Relaxed structures: R-3m Sb(0001) on Pm-3m YPd3(111)

7 cells of Sb(0001) on 4 of YPd3(111), with [1-540] along [10-1]; the film is strained by +0.8% and +0.8% in the plane and −1.1% along its normal. The learned potential PET-MAD placed the film on the substrate, for up to three pairs of terminations. DFT then relaxed up to 6 Å on each side of the interface, with the rest of the substrate held and the rest of the film rigid, and the same atoms of each slab alone.

The interface (Pd60Sb56Y20), relaxed in r2SCAN+rVV10:
136
Lattice="11.5484 0 0 -5.7742 10.0012 0 0 0 38.4" pbc="T T F"
Y 0.001 3.341 6.946
Y 5.775 3.341 6.946
Y -2.886 8.342 6.946
Y 2.888 8.342 6.946
Pd 1.441 0.837 7.055
Pd 4.325 0.841 7.055
Pd 7.215 0.837 7.055
Pd 10.1 0.841 7.055
Pd 2.886 3.338 7.055
Pd 8.66 3.338 7.055
Pd -1.446 5.838 7.055
Pd 1.438 5.841 7.055
Pd 4.328 5.838 7.055
Pd 7.212 5.841 7.055
Pd -0.001 8.339 7.055
Pd 5.773 8.339 7.055
Pd -1.434 2.512 9.335
Pd 1.431 2.51 9.336
Pd 4.341 2.512 9.335
Pd 7.205 2.51 9.336
Pd -0.003 4.99 9.336
Pd 5.771 4.99 9.336
Pd -4.321 7.513 9.335
Pd -1.456 7.51 9.336
Pd 1.454 7.513 9.335
Pd 4.318 7.51 9.336
Pd -2.891 9.991 9.336
Pd 2.884 9.991 9.336
Y 5.77 0.002 9.355
Y 11.544 0.002 9.355
Y 2.882 5.003 9.355
Y 8.657 5.003 9.355
Pd 0 1.667 11.692
Y 2.887 1.667 11.692
Pd 5.774 1.667 11.692
Y 8.661 1.667 11.692
Pd -1.444 4.167 11.692
Pd 1.443 4.167 11.692
Pd 4.331 4.167 11.692
Pd 7.218 4.167 11.692
Pd -2.887 6.668 11.692
Y 0 6.668 11.692
Pd 2.887 6.668 11.692
Y 5.774 6.668 11.692
Pd -4.331 9.168 11.692
Pd -1.444 9.168 11.692
Pd 1.444 9.168 11.692
Pd 4.331 9.168 11.692
Pd 1.409 0.803 14.025
Pd 4.374 0.821 14.023
Y -0.012 3.341 14.032
Y 5.786 3.342 14.027
Pd 8.651 3.315 14.039
Pd 2.876 3.379 14.021
Pd -1.423 5.833 14.036
Pd 7.202 5.855 14.038
Y -2.888 8.324 14.028
Y 2.886 8.335 14.008
Pd 7.201 0.839 14.088
Pd 10.116 0.813 14.063
Pd 1.441 5.822 14.086
Pd 4.302 5.834 14.064
Pd 5.786 8.345 14.087
Pd 0.013 8.359 14.065
Pd 2.886 0.081 16.269
Pd 1.524 2.461 16.261
Pd 4.267 2.46 16.257
Pd 10.045 2.476 16.349
Y 8.655 5.004 16.264
Pd -1.393 7.465 16.334
Pd 8.662 0.046 16.366
Pd 5.774 5.056 16.351
Pd 1.403 7.486 16.37
Pd 4.364 7.477 16.362
Y 11.535 0.004 16.497
Pd 7.223 2.503 16.54
Pd -0.009 5.019 16.538
Y 2.891 5.013 16.483
Pd 7.203 7.487 16.532
Y 0.002 9.995 16.503
Sb 0.14 2.968 18.371
Sb 5.343 3.414 18.398
Sb -2.628 8.603 18.373
Sb 8.097 0.733 18.828
Sb 1.114 6.611 18.829
Sb 5.283 7.61 18.81
Sb -2.862 4.985 19.276
Sb -4.776 9.838 19.932
Sb 5.434 0.918 19.95
Sb 2.287 4.204 19.968
Sb 2.904 8.323 20.434
Sb 9.609 2.618 20.507
Sb 6.168 5.384 20.51
Sb -1.267 6.969 20.514
Sb 10.353 0.189 22.508
Sb 2.906 1.652 22.494
Sb 7.033 3.047 22.491
Sb -0.371 4.532 22.492
Sb 3.682 5.938 22.505
Sb -3.725 7.379 22.493
Sb 0.457 8.838 22.491
Sb 7.85 0.705 24.018
Sb 0.426 2.133 24.018
Sb 4.551 3.562 24.018
Sb -2.873 4.991 24.018
Sb 1.251 6.42 24.018
Sb 5.376 7.848 24.018
Sb -2.048 9.277 24.018
Sb 5.376 1.181 26.256
Sb 9.5 2.61 26.256
Sb 2.076 4.038 26.256
Sb 6.2 5.467 26.256
Sb -1.223 6.896 26.256
Sb 2.901 8.325 26.256
Sb -4.523 9.753 26.256
Sb 10.325 0.235 27.73
Sb 2.901 1.664 27.73
Sb 7.025 3.093 27.73
Sb -0.399 4.522 27.73
Sb 3.726 5.95 27.73
Sb -3.698 7.379 27.73
Sb 0.426 8.808 27.73
Sb 7.849 0.71 30.024
Sb 0.425 2.138 30.024
Sb 4.55 3.567 30.024
Sb -2.874 4.996 30.024
Sb 1.25 6.425 30.024
Sb 5.374 7.853 30.024
Sb -2.05 9.282 30.024
Sb 5.373 1.184 31.51
Sb 9.498 2.613 31.51
Sb 2.074 4.042 31.51
Sb 6.198 5.47 31.51
Sb -1.226 6.899 31.51
Sb 2.898 8.328 31.51
Sb -4.526 9.756 31.51

The strained slab of R-3m Sb(0001) alone (Sb56), relaxed in r2SCAN+rVV10:
56
Lattice="11.5484 0 0 -5.7742 10.0012 0 0 0 25.92" pbc="T T F"
Sb 7.859 0.709 6.565
Sb 0.435 2.138 6.566
Sb 4.56 3.567 6.564
Sb -2.864 4.995 6.565
Sb 1.26 6.423 6.566
Sb 5.384 7.852 6.567
Sb -2.039 9.281 6.566
Sb 5.385 1.187 8.073
Sb 9.509 2.614 8.073
Sb 2.086 4.043 8.073
Sb 6.21 5.471 8.073
Sb -1.215 6.9 8.073
Sb 2.909 8.33 8.073
Sb -4.514 9.759 8.073
Sb 10.329 0.223 10.359
Sb 2.905 1.652 10.359
Sb 7.029 3.081 10.36
Sb -0.395 4.509 10.359
Sb 3.73 5.938 10.359
Sb -3.694 7.367 10.359
Sb 0.43 8.796 10.359
Sb 7.854 0.702 11.851
Sb 0.43 2.131 11.851
Sb 4.555 3.56 11.851
Sb -2.869 4.989 11.851
Sb 1.255 6.417 11.851
Sb 5.38 7.846 11.851
Sb -2.044 9.275 11.851
Sb 5.38 1.179 14.088
Sb 9.504 2.607 14.088
Sb 2.08 4.036 14.088
Sb 6.205 5.465 14.088
Sb -1.219 6.893 14.088
Sb 2.905 8.322 14.088
Sb -4.519 9.751 14.088
Sb 10.329 0.233 15.562
Sb 2.905 1.662 15.562
Sb 7.029 3.091 15.562
Sb -0.395 4.519 15.562
Sb 3.73 5.948 15.562
Sb -3.694 7.377 15.562
Sb 0.43 8.806 15.562
Sb 7.853 0.707 17.856
Sb 0.429 2.136 17.856
Sb 4.554 3.565 17.856
Sb -2.87 4.994 17.856
Sb 1.254 6.422 17.856
Sb 5.379 7.851 17.856
Sb -2.046 9.28 17.856
Sb 5.377 1.182 19.342
Sb 9.502 2.61 19.342
Sb 2.078 4.039 19.342
Sb 6.202 5.468 19.342
Sb -1.222 6.897 19.342
Sb 2.903 8.325 19.342
Sb -4.521 9.754 19.342
